Relaxed structures: Sr3Gd4O9

One point defect at a time was put into Sr3Gd4O9: Sr vacancy (site 1 of 3); Sr interstitial. The perfect cell has 32 atoms. Its lattice was held, and the atoms relaxed.

Sr3Gd4O9 (R3), spin-polarized, relaxed in r2SCAN:
{"group": "R3", "cell": {"a": 6.008, "c": 25.694}, "sites": [["Gd", "3a", 0, 0, 0.1335], ["Gd", "3a", 0, 0, 0.2618], ["Gd", "3a", 0, 0, 0.5719], ["Gd", "3a", 0, 0, 0.6976], ["O", "9b", 0.0037, 0.3999, 0.4159], ["O", "9b", 0.006, 0.6013, 0.856], ["O", "9b", 0.0628, 0.7094, 0.3024], ["Sr", "3a", 0, 0, 0.0052], ["Sr", "3a", 0, 0, 0.4359], ["Sr", "3a", 0, 0, 0.8281]]}

A neutral Sr vacancy (site 1 of 3) in Sr3Gd4O9 (R3), 32-atom cell, spin-polarized, relaxed in PBEsol:
31
Lattice="-5.9639 0 0 2.9819 5.1649 0 2.9819 1.7216 -16.9992" pbc="T T T"
Sr -2.982 1.722 -16.904
Gd 0 3.443 -16.237
O -1.177 2.067 -14.912
O 1.78 3.112 -14.912
O -0.603 5.151 -14.912
Sr 2.982 5.165 -14.395
Gd -2.982 1.722 -13.611
Sr 0 3.443 -12.852
O 1.223 1.413 -12.203
O -2.37 3.4 -12.203
O 1.147 5.518 -12.203
Gd 2.982 5.165 -10.909
Gd -2.982 1.722 -10.359
O -1.253 1.009 -9.336
O 2.735 3.575 -9.336
O -1.482 5.746 -9.336
Gd 2.982 5.165 -7.695
O -0.623 1.565 -6.189
O 1.938 3.843 -6.189
O -1.315 4.922 -6.189
Sr -2.982 1.722 -5.88
Gd 0 3.443 -5.261
Sr 2.982 5.165 -4.318
O 1.185 2.198 -3.655
O -1.671 3.039 -3.655
O 0.486 5.092 -3.655
Gd -2.982 1.722 -2.431
Gd 0 3.443 -1.932
O -2.296 0.118 -0.812
O -4.714 1.93 -0.812
O -1.936 3.117 -0.812

A neutral Sr vacancy (site 1 of 3) in Sr3Gd4O9 (R3), 32-atom cell, spin-polarized, relaxed in r2SCAN:
31
Lattice="-6.008 0 0 3.004 5.2031 0 3.004 1.7344 -17.1291" pbc="T T T"
Sr -3.004 1.734 -17.025
Gd 0 3.469 -16.356
O -1.185 2.077 -15.041
O 1.798 3.139 -15.041
O -0.613 5.191 -15.041
Sr 3.004 5.203 -14.526
Gd -3.004 1.734 -13.723
Sr 0 3.469 -12.964
O 1.232 1.434 -12.295
O -2.378 3.42 -12.295
O 1.147 5.553 -12.295
Gd 3.004 5.203 -11.023
Gd -3.004 1.734 -10.457
O -1.27 1.009 -9.399
O 2.765 3.599 -9.399
O -1.496 5.798 -9.399
Gd 3.004 5.203 -7.737
O -0.631 1.578 -6.226
O 1.953 3.867 -6.226
O -1.322 4.961 -6.226
Sr -3.004 1.734 -5.917
Gd 0 3.469 -5.296
Sr 3.004 5.203 -4.339
O 1.196 2.21 -3.677
O -1.688 3.063 -3.677
O 0.492 5.134 -3.677
Gd -3.004 1.734 -2.441
Gd 0 3.469 -1.941
O -2.312 0.117 -0.822
O -4.751 1.944 -0.822
O -1.949 3.142 -0.822

A neutral Sr interstitial in Sr3Gd4O9 (R3), 32-atom cell, spin-polarized, relaxed in PBEsol:
33
Lattice="-5.9639 0 0 2.9819 5.1649 0 2.9819 1.7216 -16.9992" pbc="T T T"
Sr -2.53 1.742 -16.495
Gd 0.408 3.442 -16.143
O 2.165 3.167 -14.868
O -0.303 5.149 -14.885
O -0.794 2.12 -14.762
Sr 3.28 5.179 -14.173
Gd -2.73 1.721 -13.507
Sr 0.195 3.435 -12.735
O 1.423 1.26 -12.181
O 1.398 5.541 -12.198
O -2.306 3.416 -12.109
Gd 3.053 5.149 -10.83
Gd -3.004 1.727 -10.405
O 1.175 5.494 -9.271
O 1.17 1.246 -9.077
O -2.597 3.452 -9.081
Sr -0.166 3.437 -8.553
Gd 2.751 5.178 -7.75
Sr -3.357 1.783 -6.959
O 1.285 3.799 -6.57
O -1.002 1.773 -6.538
O -1.581 4.985 -6.232
Gd -0.567 3.394 -5.08
Sr 2.211 5.104 -4.831
O -2.539 3.273 -3.986
O 0.215 4.899 -3.374
O -0.157 1.91 -3.275
Gd -2.25 1.773 -2.39
Sr -2.036 5.18 -2.443
Gd 0.637 3.455 -1.566
O -4.145 1.674 -0.891
O -1.518 0.224 -0.769
O -1.467 3.335 -0.794

A neutral Sr interstitial in Sr3Gd4O9 (R3), 32-atom cell, spin-polarized, relaxed in r2SCAN:
33
Lattice="-6.008 0 0 3.004 5.2031 0 3.004 1.7344 -17.1291" pbc="T T T"
Sr -2.598 1.745 -16.626
Gd 0.387 3.457 -16.275
O 2.155 3.184 -14.981
O -0.333 5.189 -15.02
O -0.81 2.118 -14.902
Sr 3.297 5.203 -14.259
Gd -2.742 1.724 -13.61
Sr 0.219 3.449 -12.823
O 1.464 5.59 -12.324
O 4.499 6.441 -12.263
O -2.344 3.447 -12.22
Gd 3.111 5.212 -10.899
Gd -2.966 1.767 -10.447
O 1.294 5.558 -9.375
O 1.29 1.213 -9.099
O -2.558 3.504 -9.147
Sr -0.091 3.459 -8.652
Gd 2.838 5.232 -7.783
Sr -3.35 1.84 -6.798
O -0.935 1.801 -6.627
O 1.286 3.895 -6.63
O -1.614 5.073 -6.15
Gd -0.569 3.404 -5.138
Sr 2.214 5.081 -4.824
O -2.622 3.015 -4.354
O 0.13 4.952 -3.378
O -0.21 1.964 -3.259
Gd -2.357 1.859 -2.454
Sr -2.092 5.242 -2.468
Gd 0.635 3.508 -1.593
O -4.261 1.672 -0.864
O -1.616 0.254 -0.756
O -1.531 3.368 -0.826
